Relaxed structures from a DFT study of Ge on Al's site in YAl3N4 (Cm)

They can include metastable forms and reference structures, such as a clean host or a free molecule. Learned potentials proposed many of the starting structures, and made any amorphous part.

A periodic cell (Al26GeN36Y9, charge +1), relaxed in r2SCAN:
72
Lattice="0 -9.8123 0 9.1326 0 5.0285 -8.6343 -4.9061 5.0669" pbc="T T T"
Y 0.005 -0.001 0.004
N 0.152 -8.181 1.361
N 0.148 -4.907 1.358
N 0.152 -1.634 1.36
Al 1.867 -8.183 2.063
Al 1.855 -4.905 2.093
Al 1.867 -1.627 2.062
Al -1.34 -8.153 2.445
Al -1.339 -1.668 2.445
Al -1.337 -4.91 2.46
N -1.199 -9.817 3.447
N 4.72 -8.179 3.434
N 4.721 -4.909 3.43
N 4.719 -1.64 3.434
N -1.207 -6.545 3.453
N -1.207 -3.276 3.453
N 1.282 -11.433 3.967
N -4.645 -9.81 3.972
N 1.283 -8.187 3.968
N -4.642 -6.539 3.973
N 1.296 -4.904 3.968
N -4.642 -3.269 3.973
Al -5.524 -11.451 4.487
Ge 0.398 -9.81 4.486
Al -5.523 -8.17 4.487
Al 6.332 -8.175 4.459
Al 0.386 -6.517 4.497
Al -5.523 -4.904 4.482
Al 6.331 -4.904 4.46
Al 0.386 -3.292 4.496
Al 6.332 -1.633 4.459
Y 3.238 -8.175 5.048
Y 3.235 -4.906 5.048
Y 3.237 -1.639 5.047
Y -8.621 -11.447 5.072
Y -2.724 -9.813 5.061
Y -8.622 -8.181 5.072
Y -2.715 -6.538 5.056
Y -2.715 -3.276 5.056
N -2.562 -11.444 6.401
N 3.372 -9.813 6.384
N -2.562 -8.182 6.401
N 3.363 -6.546 6.395
N -2.557 -4.907 6.406
N 3.364 -3.268 6.394
N -5.817 -11.451 6.539
N 0.117 -9.811 6.49
N -5.817 -8.172 6.539
N 6.036 -8.18 6.514
N 0.109 -6.539 6.514
N -5.81 -4.905 6.533
N 6.03 -4.906 6.506
N 0.109 -3.27 6.514
N 6.037 -1.631 6.515
Al -0.867 -11.474 7.147
Al 5.067 -9.812 7.134
Al -0.867 -8.148 7.146
Al 5.066 -6.538 7.138
Al -0.856 -4.904 7.146
Al 5.067 -3.273 7.138
Al -4.04 -11.45 7.519
Al 1.92 -9.815 7.519
Al -4.041 -8.181 7.518
Al 1.88 -6.543 7.503
Al -4.033 -4.91 7.519
Al 1.881 -3.276 7.502
N 1.999 -11.449 8.481
N 1.998 -8.182 8.481
N 1.998 -4.909 8.485
N -1.415 -11.444 9.009
N -1.415 -8.176 9.009
N -1.423 -4.904 9.012

A periodic cell (Al26GeN36Y9, charge -1), relaxed in r2SCAN:
72
Lattice="0 -9.8123 0 9.1326 0 5.0285 -8.6343 -4.9061 5.0669" pbc="T T T"
N 0.16 -8.086 1.232
N 0.161 -1.728 1.238
N 0.156 -4.907 1.293
Al 1.86 -8.138 1.99
Al 1.859 -4.905 2.047
Al 1.861 -1.677 1.992
Al -1.359 -8.117 2.298
Al -1.36 -1.692 2.301
Al -1.321 -4.906 2.418
N -1.275 -9.81 3.082
N 4.654 -8.196 3.431
N -1.22 -6.551 3.407
N -1.219 -3.26 3.406
N 4.656 -1.614 3.43
N 4.691 -4.906 3.457
N 1.3 -8.134 3.826
N 1.304 -1.68 3.829
N 1.258 -4.905 3.931
N -4.541 -9.811 4.01
N 7.195 -9.812 3.977
N 7.062 -6.602 4.044
N -4.555 -6.52 3.985
N -4.556 -3.292 3.986
N 7.064 -3.21 4.045
Ge 0.286 -9.815 4.32
Al 0.385 -6.55 4.43
Al 0.386 -3.263 4.43
Al -5.422 -11.463 4.545
Al -5.423 -8.161 4.544
Al 6.254 -8.21 4.495
Al -5.479 -4.907 4.474
Al 6.275 -4.906 4.511
Al 6.255 -1.603 4.493
Y -2.532 -9.816 4.982
Y 3.181 -4.906 5.03
Y -2.648 -13.069 5.085
Y 3.161 -11.422 5.055
Y 3.157 -8.207 5.054
Y -2.647 -6.555 5.087
Y -8.611 -4.908 5.07
N -2.541 -11.401 6.411
N 3.335 -9.815 6.433
N -2.541 -8.225 6.411
N 3.365 -6.542 6.365
N -2.562 -4.906 6.426
N 3.363 -3.274 6.368
N 0.107 -13.052 6.549
N -5.763 -11.436 6.536
N -5.762 -8.19 6.533
N 5.969 -8.169 6.487
N 0.109 -6.575 6.549
N -5.832 -4.907 6.469
N 6.019 -4.904 6.527
N 5.967 -1.642 6.486
Al 5.062 -6.535 7.131
Al 5.06 -3.276 7.132
Al 5.064 -9.811 7.152
Al -0.857 -4.907 7.177
Al -0.897 -11.397 7.292
Al -0.897 -8.23 7.292
Al -4.025 -11.435 7.531
N 0.111 -9.813 7.533
Al -4.025 -8.188 7.532
Al 1.923 -6.548 7.52
Al -4.087 -4.905 7.498
Al 1.92 -3.266 7.521
Al 1.962 -9.814 7.695
N 2.031 -4.907 8.478
N 2.167 -11.517 8.554
N 2.167 -8.111 8.553
Y 0.476 -11.381 9.933
Y 0.477 -8.244 9.936

A periodic cell (Al26GeN36Y9, atomic moments summing to 0.7 μB), relaxed in r2SCAN:
72
Lattice="0 -9.8123 0 9.1326 0 5.0285 -8.6343 -4.9061 5.0669" pbc="T T T"
N 0.159 -8.136 1.292
N 0.153 -4.908 1.332
N 0.159 -1.681 1.293
Al 1.873 -8.156 2.015
Al 1.873 -1.657 2.015
Al 1.857 -4.906 2.074
Al -1.359 -8.126 2.355
Al -1.331 -4.906 2.441
Al -1.36 -1.687 2.355
N -1.248 -9.812 3.216
N 4.684 -8.185 3.435
N -1.215 -6.55 3.427
N 4.705 -4.906 3.447
N -1.215 -3.263 3.428
N 4.685 -1.627 3.435
N 1.299 -8.152 3.872
N 1.298 -1.657 3.873
N -4.566 -9.811 4.004
N 7.143 -6.572 4.007
N -4.597 -6.53 3.977
N 1.273 -4.905 3.952
N -4.599 -3.281 3.978
N 7.145 -3.239 4.007
Ge 0.35 -9.812 4.324
Al -5.465 -11.454 4.518
Al -5.464 -8.169 4.519
Al 6.291 -8.192 4.479
Al 0.385 -6.536 4.463
Al -5.499 -4.907 4.474
Al 6.298 -4.906 4.494
Al 0.384 -3.276 4.464
Al 6.291 -1.621 4.478
Y -2.593 -9.811 5.029
Y 3.202 -4.908 5.043
Y -2.683 -13.078 5.073
Y 3.193 -11.434 5.059
Y 3.193 -8.194 5.059
Y -2.681 -6.548 5.073
Y -8.622 -4.908 5.063
N -2.555 -11.427 6.408
N 3.354 -9.814 6.423
N -2.556 -8.198 6.409
N 3.359 -6.545 6.381
N -2.56 -4.907 6.416
N 3.357 -3.271 6.383
N -5.787 -11.44 6.534
N -5.787 -8.185 6.533
N 5.997 -8.171 6.494
N 0.107 -6.558 6.529
N -5.818 -4.907 6.495
N 6.023 -4.905 6.52
N 0.106 -3.255 6.529
N 5.996 -1.642 6.494
N 0.099 -9.813 7.059
Al 5.069 -9.812 7.15
Al 5.059 -6.536 7.133
Al 5.057 -3.276 7.134
Al -0.887 -11.44 7.232
Al -0.886 -8.185 7.232
Al -0.856 -4.907 7.16
Al -4.036 -11.439 7.524
Al -4.035 -8.185 7.524
Al 1.9 -6.548 7.516
Al -4.058 -4.906 7.511
Al 1.898 -3.266 7.517
Al 1.927 -9.814 7.613
N 2.089 -11.482 8.533
N 2.091 -8.145 8.532
N 2.014 -4.908 8.482
N -1.433 -4.906 9.029
Y 0.499 -11.421 10.034
Y 0.501 -8.206 10.033

A periodic cell (Al26GeN36Y9, charge +1), relaxed in r2SCAN:
72
Lattice="0 -9.8123 0 9.1326 0 5.0285 -8.6343 -4.9061 5.0669" pbc="T T T"
N 0.161 -8.186 1.34
N 0.157 -4.909 1.337
N 0.161 -1.631 1.339
Al 1.841 -8.147 2.104
Al 1.854 -4.907 2.086
Al 1.841 -1.667 2.105
Al -1.325 -8.187 2.45
Al -1.327 -4.911 2.441
Al -1.324 -1.636 2.449
N -1.203 -9.818 3.435
N 4.727 -8.195 3.423
N -1.199 -6.548 3.427
N 4.71 -4.911 3.427
N -1.199 -3.274 3.426
N 4.725 -1.629 3.422
N -4.628 -9.813 3.97
N 1.293 -8.174 3.964
N -4.627 -6.541 3.966
N 1.287 -4.905 3.952
N -4.624 -3.272 3.964
N 1.294 -1.636 3.965
Al -5.508 -4.906 4.441
Al -5.517 -11.449 4.477
Al 0.404 -9.812 4.473
Al -5.519 -8.179 4.478
Al 6.349 -8.175 4.48
Al 0.407 -6.538 4.468
Al 6.322 -4.904 4.461
Al 0.406 -3.274 4.469
Al 6.348 -1.632 4.481
Y -2.694 -9.815 5.048
Y -2.691 -6.553 5.025
Y 3.214 -4.91 5.04
Y -2.692 -3.268 5.027
Y 3.216 -8.176 5.055
Y 3.22 -1.641 5.054
N -2.569 -11.462 6.392
N 3.358 -9.816 6.393
N -2.569 -8.168 6.391
N 3.36 -6.544 6.393
N -2.571 -4.912 6.407
N 3.36 -3.274 6.391
N -5.811 -11.451 6.529
N 0.099 -9.812 6.513
N -5.812 -8.176 6.529
N 6.031 -8.18 6.493
N 0.097 -6.535 6.512
N 6.031 -4.909 6.497
N 0.098 -3.277 6.512
N 6.031 -1.635 6.493
N -5.798 -4.908 6.552
Al -0.862 -11.449 7.138
Al 5.067 -9.814 7.131
Al -0.863 -8.176 7.137
Al 5.071 -6.542 7.121
Al 5.072 -3.274 7.118
Al -0.838 -4.906 7.151
Al -4.052 -11.435 7.487
Al 1.87 -9.818 7.499
Al -4.052 -8.2 7.485
Al 1.874 -6.55 7.498
Ge -4.057 -4.911 7.503
Al 1.875 -3.273 7.497
N 2.003 -11.454 8.479
N 2.001 -8.183 8.479
N 2.003 -4.911 8.482
N -1.435 -11.449 9.007
N -1.436 -8.17 9.007
N -1.43 -4.904 9.004
Y 0.506 -11.451 10.085
Y 0.506 -8.179 10.087
Y 0.503 -4.907 10.084

A periodic cell (Al26GeN36Y9, charge -1), relaxed in r2SCAN:
72
Lattice="0 -9.8123 0 9.1326 0 5.0285 -8.6343 -4.9061 5.0669" pbc="T T T"
N 0.04 -8.117 1.33
N 0.038 -1.711 1.332
N 0.145 -4.912 1.396
Al 1.776 -8.206 2.016
Al 1.775 -1.617 2.014
Al 1.858 -4.91 2.111
Al -1.373 -8.157 2.479
Al -1.365 -4.91 2.466
Al -1.374 -1.663 2.48
Ge 4.496 -9.811 2.754
N -1.212 -9.816 3.43
N 4.75 -4.909 3.413
N -1.264 -6.523 3.49
N -1.264 -3.299 3.493
N 4.906 -7.955 3.571
N 4.903 -1.861 3.57
N 1.25 -8.167 3.908
N -4.641 -6.529 3.939
N -4.643 -3.284 3.939
N 1.251 -1.649 3.907
N -4.648 -9.812 3.951
N 7.263 -9.812 4.029
N 1.301 -4.908 3.98
Al -5.516 -11.462 4.446
Al 0.397 -9.815 4.441
Al -5.516 -8.163 4.447
Al -5.614 -4.909 4.365
Al 6.366 -4.907 4.445
Al 0.376 -6.539 4.465
Al 0.377 -3.278 4.466
Al 6.446 -8.129 4.556
Al 6.446 -1.685 4.554
Y 3.232 -8.207 4.927
Y 3.232 -1.604 4.926
Y -2.711 -9.815 5.013
Y 3.259 -4.908 5.034
Y -8.567 -11.412 5.056
Y -8.568 -8.224 5.053
Y -2.755 -6.5 5.119
Y -8.506 -4.916 5.109
Y -2.757 -3.316 5.117
N -6.268 -4.913 6.155
N 3.379 -9.812 6.335
N 3.345 -6.582 6.338
N 3.344 -3.232 6.336
N -2.55 -11.438 6.367
N -2.551 -8.191 6.367
N -5.814 -11.468 6.519
N 0.122 -9.814 6.477
N -5.815 -8.165 6.521
N 6.034 -8.171 6.547
N 0.057 -6.545 6.49
N 6.007 -4.906 6.477
N 0.058 -3.269 6.49
N 6.032 -1.643 6.546
N -2.666 -4.907 6.58
Al -0.846 -11.434 7.126
Al 5.057 -9.813 7.109
Al -0.847 -8.192 7.126
Al 5.04 -6.558 7.107
Al 5.039 -3.255 7.107
Al -0.874 -4.907 7.228
Al 1.905 -9.812 7.445
Al 1.847 -6.554 7.417
Al 1.846 -3.258 7.417
Al -3.999 -11.413 7.513
Al -4.002 -8.217 7.514
N 1.932 -4.906 8.318
N 2.018 -11.449 8.434
N 2.018 -8.175 8.434
N -1.326 -11.401 9.006
N -1.327 -8.222 9.006

A periodic cell (Al26GeN36Y9, charge -3), relaxed in r2SCAN:
72
Lattice="0 -9.8123 0 9.1326 0 5.0285 -8.6343 -4.9061 5.0669" pbc="T T T"
N 0.002 -8.123 1.299
N -0.008 -1.716 1.294
N 0.104 -4.916 1.453
Al 1.702 -8.219 2.064
Al 1.691 -1.624 2.057
Al 1.818 -4.914 2.172
Ge 4.257 -9.8 2.549
Al -1.414 -8.176 2.453
Al -1.437 -4.912 2.521
Al -1.42 -1.648 2.451
N -1.226 -9.82 3.4
N -1.433 -6.605 3.444
N 4.718 -4.904 3.441
N -1.433 -3.219 3.439
N 4.861 -7.972 3.507
N 4.852 -1.819 3.483
N 1.151 -8.127 3.929
N 1.157 -1.69 3.925
N -4.582 -9.812 3.964
N -4.642 -6.528 3.971
N 1.266 -4.911 4.014
N -4.646 -3.287 3.968
Al 0.381 -9.817 4.427
Al -5.615 -4.913 4.403
Al 6.41 -1.649 4.449
Al -5.469 -11.445 4.513
Al -5.471 -8.183 4.514
Al 6.416 -8.16 4.459
Al 6.335 -4.907 4.478
Al 0.151 -6.393 4.62
Al 0.145 -3.435 4.624
Y 3.171 -8.198 4.88
Y 3.174 -1.612 4.88
Y -2.65 -9.814 5.025
Y -8.58 -11.395 5.076
Y -8.593 -8.253 5.07
Y -8.536 -4.916 5.076
Y 3.219 -4.911 5.096
Y -2.789 -6.385 5.28
Y -2.793 -3.426 5.276
N -1.195 -4.903 5.485
N -6.394 -4.926 6.14
N 3.352 -9.813 6.317
N 3.427 -3.206 6.346
N -2.502 -11.448 6.393
N -2.505 -8.179 6.392
N 3.429 -6.614 6.355
N 0.138 -9.814 6.524
N 6.032 -8.215 6.473
N 6.003 -4.908 6.472
N 6.023 -1.602 6.47
N -5.819 -11.461 6.551
N -5.823 -8.179 6.552
N 0.295 -12.91 6.657
N 0.294 -6.718 6.654
Al 5.047 -9.813 7.071
Al 5.106 -6.579 7.133
Al -0.432 -4.906 7.138
Al 5.102 -3.238 7.13
Al -0.786 -11.418 7.164
Al -0.789 -8.208 7.161
Al 1.989 -12.988 7.491
Al -3.999 -11.398 7.52
Al 1.934 -9.813 7.479
Al -4.004 -8.226 7.517
Al 1.987 -6.639 7.493
N 1.955 -4.907 8.303
N 2.09 -11.4 8.531
N 2.087 -8.226 8.534
N -1.355 -4.906 8.897
N -1.349 -11.39 9.026
N -1.362 -8.228 9.022

A periodic cell (Al26GeN36Y9, charge -2, atomic moments summing to 0.7 μB), relaxed in r2SCAN:
72
Lattice="0 -9.8123 0 9.1326 0 5.0285 -8.6343 -4.9061 5.0669" pbc="T T T"
N 0.023 -8.121 1.292
N 0.022 -1.695 1.293
N 0.108 -4.91 1.424
Al 1.698 -8.162 2.083
Al 1.697 -1.654 2.084
Al 1.818 -4.909 2.154
Al -1.412 -8.182 2.432
Al -1.413 -1.636 2.435
Ge 4.376 -0.005 2.417
Al -1.421 -4.909 2.502
N -1.223 -9.814 3.393
N 4.803 -8.077 3.438
N -1.409 -6.61 3.414
N 4.696 -4.911 3.44
N -1.408 -3.209 3.413
N 4.802 -1.743 3.439
N 1.18 -8.13 3.942
N 1.18 -1.681 3.942
N -4.576 -9.812 3.971
N -4.641 -6.528 3.982
N 1.266 -4.908 3.994
N -4.642 -3.284 3.982
Al 0.384 -9.814 4.429
Al 6.384 -8.184 4.441
Al -5.58 -4.908 4.448
Al 6.384 -1.635 4.44
Al -5.472 -11.439 4.523
Al -5.472 -8.188 4.524
Al 6.31 -4.909 4.479
Al 0.165 -6.382 4.614
Al 0.16 -3.44 4.615
Y 3.171 -8.19 4.931
Y 3.169 -1.628 4.932
Y -2.643 -9.816 5.033
Y -8.619 -11.395 5.057
Y -8.618 -8.235 5.059
Y -8.548 -4.908 5.076
Y 3.197 -4.911 5.093
Y -2.753 -6.407 5.218
Y -2.757 -3.415 5.22
N -1.177 -4.907 5.453
N 3.342 -9.815 6.332
N -6.271 -4.909 6.302
N -2.518 -11.464 6.394
N -2.518 -8.17 6.396
N 3.423 -6.604 6.366
N 3.422 -3.219 6.364
N 0.122 -9.815 6.535
N 6.017 -8.216 6.453
N 6.002 -4.908 6.477
N 6.014 -1.602 6.455
N -5.825 -11.452 6.554
N -5.826 -8.178 6.555
N 0.296 -12.927 6.674
N 0.297 -6.705 6.67
Al 5.043 -9.814 7.082
Al 5.107 -6.569 7.136
Al -0.453 -4.91 7.121
Al 5.105 -3.246 7.136
Al -0.804 -11.431 7.164
Al -0.804 -8.201 7.164
Al 1.992 -13 7.525
Al -4.024 -11.413 7.504
Al 1.919 -9.815 7.495
Al -4.025 -8.22 7.504
Al 1.992 -6.632 7.524
N 1.993 -4.91 8.379
N 2.084 -11.401 8.544
N 2.083 -8.229 8.546
N -1.36 -4.911 8.891
N -1.408 -11.415 9.021
N -1.407 -8.215 9.023

A periodic cell (Al26GeN36Y9, atomic moments summing to 0.7 μB), relaxed in r2SCAN:
72
Lattice="0 -9.8123 0 9.1326 0 5.0285 -8.6343 -4.9061 5.0669" pbc="T T T"
N 0.114 -8.152 1.333
N 0.114 -1.666 1.334
N 0.14 -4.91 1.365
Al 1.812 -8.161 2.07
Al 1.845 -4.908 2.096
Al 1.813 -1.653 2.07
Al -1.346 -8.165 2.457
Al -1.357 -4.908 2.453
Al -1.346 -1.652 2.457
Ge 4.45 -9.814 2.627
N -1.202 -9.814 3.416
N 4.729 -4.91 3.414
N 4.816 -8.036 3.469
N -1.242 -6.532 3.462
N -1.243 -3.284 3.462
N 4.817 -1.785 3.469
N 1.267 -8.162 3.938
N 1.266 -1.652 3.938
N -4.638 -9.813 3.954
N 7.231 -9.813 3.996
N -4.631 -6.541 3.951
N 1.288 -4.907 3.965
N -4.632 -3.273 3.951
Al 0.402 -9.814 4.449
Al -5.544 -4.908 4.411
Al 6.339 -4.908 4.447
Al -5.52 -11.452 4.456
Al -5.519 -8.176 4.456
Al 6.385 -8.147 4.503
Al 0.384 -6.535 4.469
Al 0.384 -3.28 4.469
Al 6.386 -1.67 4.503
Y -2.697 -9.815 5.008
Y 3.227 -8.203 4.977
Y 3.231 -4.909 5.032
Y 3.228 -1.612 4.975
Y -8.604 -11.427 5.055
Y -8.602 -8.203 5.055
Y -2.732 -6.519 5.087
Y -8.576 -4.91 5.08
Y -2.733 -3.303 5.087
N -2.559 -11.44 6.363
N 3.368 -9.815 6.367
N -2.559 -8.193 6.365
N 3.346 -6.565 6.358
N -5.95 -4.907 6.397
N 3.344 -3.251 6.357
N -5.82 -11.451 6.518
N 0.112 -9.814 6.491
N -5.82 -8.178 6.519
N 6.035 -8.173 6.51
N 0.06 -6.531 6.505
N -2.682 -4.91 6.531
N 6.01 -4.907 6.482
N 0.06 -3.285 6.504
N 6.034 -1.642 6.51
Al -0.86 -11.441 7.126
Al 5.06 -9.813 7.111
Al -0.86 -8.189 7.127
Al 5.048 -6.551 7.11
Al 5.047 -3.263 7.11
Al -0.897 -4.908 7.194
Al -4.031 -11.405 7.479
Al 1.888 -9.814 7.469
Al -4.032 -8.227 7.48
Al 1.859 -6.548 7.454
Al 1.857 -3.267 7.454
N 1.978 -4.907 8.416
N 2.004 -11.452 8.455
N 2.005 -8.175 8.454
N -1.382 -11.426 9.001
N -1.381 -8.202 9.003

A periodic cell (Al26GeN36Y9, charge +1), relaxed in r2SCAN:
72
Lattice="0 -9.8123 0 9.1326 0 5.0285 -8.6343 -4.9061 5.0669" pbc="T T T"
Y 0.027 -0.006 0.019
N 0.156 -8.178 1.355
N 0.15 -4.907 1.352
N 0.158 -1.64 1.356
Al 1.862 -8.17 2.09
Al 1.862 -4.907 2.077
Al 1.863 -1.643 2.091
Al -1.342 -4.91 2.445
Al -1.333 -8.186 2.454
Al -1.334 -1.637 2.452
N -1.212 -9.818 3.438
N 4.722 -8.182 3.422
N -1.219 -6.546 3.436
N 4.722 -4.91 3.418
N -1.219 -3.275 3.436
N 4.724 -1.638 3.422
N 1.286 -4.904 3.948
N -4.628 -9.81 3.962
N 1.283 -8.172 3.965
N -4.642 -6.541 3.959
N -4.641 -3.268 3.958
N 1.283 -1.638 3.966
Al 0.403 -6.534 4.428
Al 0.403 -3.277 4.428
Al -5.518 -11.44 4.483
Al 0.397 -9.812 4.469
Al -5.519 -8.184 4.484
Al 6.315 -8.144 4.466
Al -5.517 -4.904 4.487
Al 6.323 -4.904 4.462
Al 6.317 -1.662 4.466
Y 3.221 -8.179 5.038
Y -2.717 -6.549 5.033
Y 3.22 -4.907 5.028
Y -2.718 -3.266 5.031
Y 3.222 -1.636 5.038
Y -8.62 -11.446 5.07
Y -2.702 -9.812 5.052
Y -8.62 -8.18 5.068
N -2.556 -11.459 6.393
N 3.36 -9.814 6.386
N -2.557 -8.166 6.392
N 3.362 -6.541 6.381
N -2.552 -4.908 6.407
N 3.361 -3.275 6.38
N -5.811 -11.448 6.524
N 0.106 -9.81 6.516
N -5.811 -8.177 6.524
N 6.036 -8.18 6.485
N 0.108 -6.522 6.535
N -5.804 -4.906 6.527
N 6.027 -4.907 6.495
N 0.109 -3.289 6.538
N 6.035 -1.633 6.485
Al 5.066 -9.812 7.121
Al 5.067 -6.54 7.117
Ge -0.853 -4.905 7.148
Al 5.066 -3.273 7.116
Al -0.871 -11.423 7.157
Al -0.871 -8.197 7.156
Al -4.044 -11.45 7.502
Al 1.883 -9.817 7.498
Al -4.044 -8.182 7.502
Al 1.924 -6.545 7.529
Al -4.061 -4.91 7.524
Al 1.921 -3.276 7.525
N 2.003 -11.45 8.482
N 2.003 -8.185 8.482
N 2.007 -4.91 8.496
N -1.421 -11.441 9.012
N -1.421 -8.178 9.012
N -1.416 -4.901 9.003

A periodic cell (Al26GeN36Y9, charge -1), relaxed in r2SCAN:
72
Lattice="0 -9.8123 0 9.1326 0 5.0285 -8.6343 -4.9061 5.0669" pbc="T T T"
N 0.134 -8.237 1.273
N 0.153 -4.907 1.33
N 0.134 -1.576 1.274
Al 1.854 -8.226 2.03
Al 1.855 -1.588 2.029
Al 1.861 -4.907 2.067
Al -1.332 -8.179 2.434
Al -1.334 -4.906 2.432
Al -1.333 -1.632 2.433
Al 4.675 -9.814 2.582
N -1.224 -9.812 3.433
N -1.195 -6.533 3.419
N 4.719 -4.909 3.413
N -1.196 -3.276 3.417
N 4.646 -8.114 3.477
N 4.648 -1.703 3.476
N 1.279 -8.206 3.867
N 1.321 -4.906 3.928
N 1.282 -1.605 3.869
N -4.643 -9.812 3.979
N -4.593 -6.532 4.028
N -4.591 -3.282 4.028
Al 0.393 -9.813 4.42
N 6.778 -9.813 4.428
Al 0.43 -6.569 4.401
Al 0.429 -3.244 4.398
Al -5.502 -11.458 4.492
Al -5.503 -8.168 4.493
Al -5.504 -4.908 4.54
Al 6.33 -4.907 4.452
Al 6.205 -8.117 4.607
Al 6.207 -1.697 4.606
Y -2.716 -9.817 5.04
Y 3.243 -4.908 5.045
Y -8.615 -11.462 5.058
Y 3.137 -11.46 5.064
Y -8.614 -8.165 5.058
Y 3.133 -8.163 5.062
Y -2.638 -6.513 5.093
Y -2.638 -3.303 5.093
N 0.212 -12.916 6.353
N -2.568 -11.456 6.4
N 3.363 -9.811 6.383
N -2.566 -8.176 6.399
N 0.217 -6.716 6.353
N 3.39 -6.53 6.4
N 3.388 -3.284 6.402
N -5.83 -11.451 6.503
N 0.116 -9.815 6.514
N -5.829 -8.177 6.503
N -5.737 -4.908 6.547
N -2.462 -4.909 6.527
N 6.031 -4.906 6.511
N 5.995 -8.112 6.627
N 5.993 -1.7 6.624
Al -0.844 -11.434 7.121
Al 5.072 -9.812 7.129
Al -0.843 -8.195 7.121
Al 5.066 -6.522 7.187
Al 5.064 -3.29 7.188
Ge -0.695 -4.909 7.265
Al -4.067 -11.447 7.504
Al 1.894 -9.813 7.508
Al -4.065 -8.182 7.504
Al 1.902 -6.538 7.489
Al 1.9 -3.276 7.491
N 2.022 -11.455 8.481
N 2.021 -8.172 8.481
N 2.068 -4.907 8.496
N -1.428 -11.462 9.021
N -1.427 -8.165 9.021
Y 0.3 -4.906 9.912

A periodic cell (Al26GeN36Y9, atomic moments summing to 0.7 μB), relaxed in r2SCAN:
72
Lattice="0 -9.8123 0 9.1326 0 5.0285 -8.6343 -4.9061 5.0669" pbc="T T T"
N 0.146 -8.212 1.313
N 0.149 -4.908 1.343
N 0.146 -1.603 1.313
Al 1.858 -8.199 2.061
Al 1.856 -4.907 2.078
Al 1.858 -1.615 2.061
Al -1.331 -8.183 2.444
Al -1.338 -4.907 2.444
Al -1.332 -1.629 2.443
N -1.221 -9.813 3.439
N -1.21 -6.542 3.429
N 4.71 -4.908 3.428
N -1.211 -3.27 3.428
N 4.677 -8.15 3.456
N 4.678 -1.664 3.454
N 1.282 -8.192 3.915
N 1.298 -4.906 3.945
N 1.283 -1.62 3.916
N -4.638 -9.813 3.983
N -4.605 -6.541 4.001
N -4.605 -3.273 4.001
N 6.995 -9.812 4.182
Al 0.393 -9.813 4.448
Al 0.415 -6.557 4.42
Al 0.414 -3.256 4.419
Al -5.511 -11.452 4.496
Al -5.511 -8.175 4.496
Al 6.255 -8.132 4.54
Al -5.499 -4.908 4.509
Al 6.32 -4.907 4.464
Al 6.256 -1.681 4.539
Y -8.622 -11.454 5.068
Y 3.174 -11.454 5.057
Y -2.711 -9.814 5.052
Y -8.622 -8.174 5.067
Y 3.171 -8.174 5.057
Y -2.67 -6.531 5.079
Y 3.222 -4.908 5.05
Y -2.67 -3.285 5.079
N 0.157 -12.98 6.434
N -2.572 -11.454 6.405
N 3.357 -9.814 6.391
N -2.571 -8.176 6.405
N 0.16 -6.649 6.434
N 3.379 -6.541 6.394
N 3.378 -3.275 6.396
N -5.823 -11.45 6.52
N 0.108 -9.813 6.519
N -5.823 -8.176 6.52
N -5.767 -4.907 6.532
N -2.496 -4.908 6.492
N 6.029 -4.906 6.508
N 6.011 -8.155 6.554
N 6.01 -1.658 6.552
Al -0.863 -11.425 7.142
Al 5.057 -9.813 7.143
Al -0.862 -8.202 7.142
Al 5.069 -6.536 7.156
Al 5.068 -3.277 7.157
Ge -0.771 -4.908 7.256
Al -4.062 -11.446 7.512
Al 1.884 -9.814 7.51
Al -4.061 -8.181 7.512
Al 1.907 -6.547 7.502
Al 1.905 -3.269 7.503
Al -4.023 -4.907 7.582
N 2.013 -11.453 8.49
N 2.013 -8.175 8.489
N 2.051 -4.908 8.485
N -1.43 -11.452 9.02
N -1.43 -8.173 9.02
Y 0.44 -4.907 10.007

A periodic cell (Al26GeN36Y9, charge -1), relaxed in r2SCAN:
72
Lattice="0 -9.8123 0 9.1326 0 5.0285 -8.6343 -4.9061 5.0669" pbc="T T T"
Y -0.038 -9.812 0.092
N 0.132 -4.906 1.314
N 0.144 -8.141 1.398
N 0.14 -1.673 1.395
Al 1.87 -8.166 2.115
Al 1.835 -4.904 2.065
Al 1.863 -1.64 2.112
Al -1.496 -8.112 2.286
Al -1.501 -1.702 2.283
Al -1.339 -4.906 2.446
N -1.99 -9.813 2.763
N 4.701 -8.168 3.353
N -1.231 -6.566 3.418
N 4.725 -4.907 3.429
N -1.232 -3.245 3.417
N 4.698 -1.644 3.354
N 1.224 -4.9 3.928
N 1.406 -8.14 4.003
N -4.623 -6.519 3.967
N -4.624 -3.292 3.964
N 1.388 -1.651 4.002
N -4.61 -9.811 4.065
Al 6.301 -8.145 4.391
Al 6.3 -1.67 4.389
Al -5.472 -11.446 4.52
Al -5.475 -8.179 4.519
Al 0.392 -6.56 4.463
Al -5.541 -4.906 4.494
Al 6.329 -4.907 4.46
Al 0.388 -3.245 4.464
Ge 0.396 -9.799 4.614
Y -2.518 -9.817 4.914
Y 3.16 -4.911 4.979
Y -2.702 -13.07 5.056
Y 3.344 -11.435 5.122
Y 3.357 -8.199 5.129
Y -2.7 -6.556 5.057
N 5.899 -7.997 6.303
N 5.898 -1.821 6.3
N -2.524 -11.404 6.364
N -2.526 -8.225 6.364
N 3.3 -6.481 6.39
N -2.559 -4.908 6.385
N 3.296 -3.338 6.386
N -5.815 -11.443 6.546
N 3.486 -9.82 6.487
N -5.818 -8.177 6.545
N 0.096 -6.549 6.519
N -5.839 -4.904 6.519
N 6.027 -4.907 6.499
N 0.094 -3.265 6.52
N 0.24 -9.815 6.814
Al 5.015 -6.479 7.099
Al -0.863 -4.908 7.147
Al 5.013 -3.334 7.096
Al -0.834 -11.422 7.167
Al 5.29 -9.818 7.179
Al -0.836 -8.204 7.165
Al -4.025 -11.42 7.469
Al -4.027 -8.205 7.469
Al 1.859 -6.529 7.521
Al -4.063 -4.906 7.476
Al 1.859 -3.287 7.522
Al 2.011 -9.817 7.605
N 2.069 -11.489 8.53
N 2.068 -8.142 8.526
N 1.946 -4.908 8.539
N -1.415 -11.445 8.999
N -1.415 -8.181 8.996
N -1.434 -4.907 9.01
Y 0.523 -11.457 10.07
Y 0.522 -8.167 10.068
